Relaxed point defects in WReSi3Al (Amm2)

Each is one defect in a periodic cell, named by the atoms that it adds and removes. Nearby atoms may have rearranged, and its site needn't be the most stable one. Unless it was free, the lattice is the bulk crystal's, which may come from another functional.

One interstitial H atom (Al6HRe6Si18W6), relaxed in r2SCAN with the lattice free:
37
Lattice="0.0016 0.0024 -7.8742 -4.535 6.802 3.936 18.1552 -13.5914 -15.7481" pbc="T T T"
Al 15.852 -11.335 -20.994
W 13.593 -6.799 -19.627
Si 15.861 -11.335 -18.409
Si 13.6 -9.06 -18.334
Si 13.588 -6.799 -17.023
Re 15.858 -11.337 -15.726
W 13.595 -9.065 -15.683
Re 11.318 -6.795 -15.727
W 9.047 -4.536 -15.69
Si 13.584 -6.77 -14.427
Si 13.73 -8.95 -13.131
Al 11.322 -6.805 -13.122
Si 9.051 -4.538 -13.081
Al 6.79 -2.269 -13.121
Re 6.779 -4.543 -11.787
W 4.516 -2.27 -11.758
Si 6.774 -2.261 -10.554
Si 11.319 -6.798 -10.537
Si 9.058 -4.55 -10.491
Si 4.517 -0.006 -10.478
Al 6.695 -4.634 -9.213
Si 4.515 -2.271 -9.151
Al 2.251 -0.006 -9.186
H 7.914 -3.383 -8.71
Re 6.772 -2.271 -7.85
W 4.519 -0.009 -7.818
Si 6.762 -4.558 -6.581
Si 2.253 -0.031 -6.615
Si -0.051 2.272 -6.551
Si 4.519 -2.274 -6.536
Si 4.514 -0.009 -5.214
Re 2.247 -0.01 -3.913
W -0.03 2.265 -3.877
Re -2.29 4.523 -3.913
Si -0.028 2.263 -1.272
Al -2.291 4.521 -1.31
Si -2.265 4.517 1.253
